Relaxed structures: Fm-3m SrS(100) on I4/mmm Ba2ZrS4(001)

5 cells of SrS(100) on 4 of Ba2ZrS4(001), with [031] along [010]; the film is strained by +4.1% and +4.1% in the plane and −1.3% along its normal. The learned potential PET-MAD placed the film on the substrate, for up to three pairs of terminations. DFT then relaxed up to 6 Å on each side of the interface, with the rest of the substrate held and the rest of the film rigid, and the same atoms of each slab alone.

The interface (24 Ba, 78 S, 30 Sr and 12 Zr atoms), relaxed in r2SCAN+rVV10:
144
Lattice="9.917 0 0 0 9.917 0 0 0 51.84" pbc="T T F"
S 4.952 4.953 6.578
S 9.911 4.953 6.578
S 4.952 9.911 6.578
S 9.911 9.911 6.578
Ba 2.486 2.478 7.012
Ba 7.445 2.478 7.012
Ba 2.486 7.436 7.012
Ba 7.445 7.436 7.012
Zr 0.003 4.956 9.116
Zr 4.962 4.956 9.116
Zr 0.003 9.915 9.116
Zr 4.962 9.915 9.116
S 0.006 2.477 9.152
S 4.965 2.477 9.152
S 2.48 4.956 9.151
S 7.439 4.956 9.151
S 0.006 7.435 9.152
S 4.965 7.435 9.152
S 2.48 9.915 9.151
S 7.439 9.915 9.151
Ba 2.479 2.479 11.387
Ba 7.438 2.479 11.387
Ba 2.479 7.438 11.387
Ba 7.438 7.438 11.387
S 0 0 11.73
S 4.958 0 11.73
S 0 4.958 11.73
S 4.958 4.958 11.73
S 2.479 2.479 14.453
S 7.438 2.479 14.453
S 2.479 7.438 14.453
S 7.438 7.438 14.453
Ba 0 0 14.796
Ba 4.958 0 14.796
Ba 0 4.958 14.796
Ba 4.958 4.958 14.796
S 2.479 0 17.033
S 7.438 0 17.033
S 0 2.479 17.033
Zr 2.479 2.479 17.033
S 4.958 2.479 17.033
Zr 7.438 2.479 17.033
S 2.479 4.958 17.033
S 7.438 4.958 17.033
S 0 7.438 17.033
Zr 2.479 7.438 17.033
S 4.958 7.438 17.033
Zr 7.438 7.438 17.033
Ba 0 0 19.269
Ba 4.958 0 19.269
Ba 0 4.958 19.269
Ba 4.958 4.958 19.269
S 2.479 2.479 19.612
S 7.438 2.479 19.612
S 2.479 7.438 19.612
S 7.438 7.438 19.612
S 0 0 22.335
S 4.958 0 22.335
S 0 4.958 22.335
S 4.958 4.958 22.335
Ba 2.479 2.479 22.678
Ba 7.438 2.479 22.678
Ba 2.479 7.438 22.678
Ba 7.438 7.438 22.678
S 5.22 7.415 24.795
Zr 9.841 0.079 24.909
S 7.509 4.745 24.854
Zr 0.047 5.041 24.86
Zr 5.032 4.97 24.899
S 9.68 7.501 24.878
S 2.403 9.726 24.914
S 7.37 0.336 24.951
S 4.657 2.485 25.032
Zr 4.883 9.895 25.033
S 0.337 2.554 25.089
S 2.534 5.345 25.078
Ba 7.351 7.327 27.139
Ba 7.816 2.623 27.22
Ba 2.633 3.253 27.346
Ba 2.009 7.777 27.28
S 5.331 4.843 27.51
S 9.908 5.184 27.495
S 4.785 9.386 27.495
S 9.581 9.875 27.515
S 9.054 2.782 30.381
Sr 5.968 3.989 30.426
S 2.985 4.546 30.378
Sr 0.185 5.655 30.414
S 7.239 6.94 30.378
Sr 4.456 8.133 30.377
S 1.452 8.616 30.444
Sr 8.352 9.801 30.388
S 5.234 1.083 30.545
Sr 2.204 1.659 30.662
Sr 5.263 0.903 33.42
Sr 9.116 2.841 33.375
S 6.168 3.913 33.395
Sr 3.186 4.836 33.357
S 0.227 5.785 33.399
Sr 7.204 6.84 33.383
S 4.264 7.812 33.358
Sr 1.274 8.708 33.401
S 8.236 9.78 33.377
S 2.196 1.809 33.461
S 5.209 0.861 36.369
Sr 2.234 1.853 36.369
S 9.176 2.844 36.369
Sr 6.201 3.836 36.369
S 3.226 4.828 36.369
Sr 0.251 5.82 36.369
S 7.193 6.811 36.369
Sr 4.218 7.803 36.369
S 1.243 8.795 36.369
Sr 8.184 9.786 36.369
Sr 5.209 0.861 39.342
S 2.234 1.853 39.342
Sr 9.176 2.844 39.342
S 6.201 3.836 39.342
Sr 3.226 4.828 39.342
S 0.251 5.82 39.342
Sr 7.193 6.811 39.342
S 4.218 7.803 39.342
Sr 1.243 8.795 39.342
S 8.184 9.786 39.342
S 5.21 0.86 42.314
Sr 2.24 1.853 42.33
S 9.176 2.844 42.314
Sr 6.206 3.837 42.33
S 3.226 4.827 42.314
Sr 0.256 5.82 42.33
S 7.193 6.81 42.314
Sr 4.223 7.803 42.33
S 1.243 8.794 42.314
Sr 8.19 9.787 42.33
Sr 5.213 0.858 45.226
Sr 9.179 2.841 45.226
Sr 3.229 4.824 45.226
Sr 7.196 6.808 45.226
Sr 1.246 8.791 45.226
S 2.238 1.85 45.282
S 6.205 3.834 45.282
S 0.254 5.817 45.282
S 4.221 7.801 45.282
S 8.188 9.784 45.282

The strained slab of Fm-3m SrS(100) alone (30 S and 30 Sr atoms), relaxed in r2SCAN+rVV10:
60
Lattice="9.917 0 0 0 9.917 0 0 0 28" pbc="T T F"
S 5.203 0.863 6.573
Sr 2.227 1.855 6.628
S 9.174 2.852 6.573
Sr 6.198 3.842 6.629
S 3.222 4.837 6.572
Sr 0.25 5.822 6.629
S 7.189 6.816 6.572
Sr 4.216 7.805 6.63
S 1.236 8.801 6.574
Sr 8.18 9.789 6.629
Sr 5.204 0.868 9.526
S 2.229 1.86 9.541
Sr 9.173 2.851 9.526
S 6.194 3.844 9.54
Sr 3.221 4.834 9.526
S 0.245 5.828 9.54
Sr 7.189 6.819 9.525
S 4.212 7.813 9.541
Sr 1.239 8.803 9.527
S 8.18 9.794 9.54
S 5.203 0.87 12.514
Sr 2.228 1.861 12.514
S 9.17 2.853 12.514
Sr 6.195 3.845 12.514
S 3.22 4.837 12.514
Sr 0.244 5.828 12.514
S 7.186 6.82 12.514
Sr 4.211 7.812 12.514
S 1.236 8.803 12.514
Sr 8.178 9.795 12.514
Sr 5.203 0.87 15.487
S 2.228 1.861 15.487
Sr 9.17 2.853 15.487
S 6.195 3.845 15.487
Sr 3.22 4.837 15.487
S 0.244 5.828 15.487
Sr 7.186 6.82 15.487
S 4.211 7.812 15.487
Sr 1.236 8.803 15.487
S 8.178 9.795 15.487
S 5.203 0.869 18.459
Sr 2.233 1.862 18.475
S 9.17 2.852 18.459
Sr 6.2 3.845 18.475
S 3.22 4.836 18.459
Sr 0.25 5.829 18.475
S 7.186 6.819 18.459
Sr 4.216 7.812 18.475
S 1.236 8.802 18.459
Sr 8.183 9.796 18.475
Sr 5.206 0.866 21.371
S 2.231 1.859 21.428
Sr 9.173 2.85 21.371
S 6.198 3.842 21.428
Sr 3.223 4.833 21.371
S 0.248 5.826 21.428
Sr 7.189 6.816 21.371
S 4.215 7.809 21.428
Sr 1.239 8.8 21.371
S 8.181 9.793 21.428
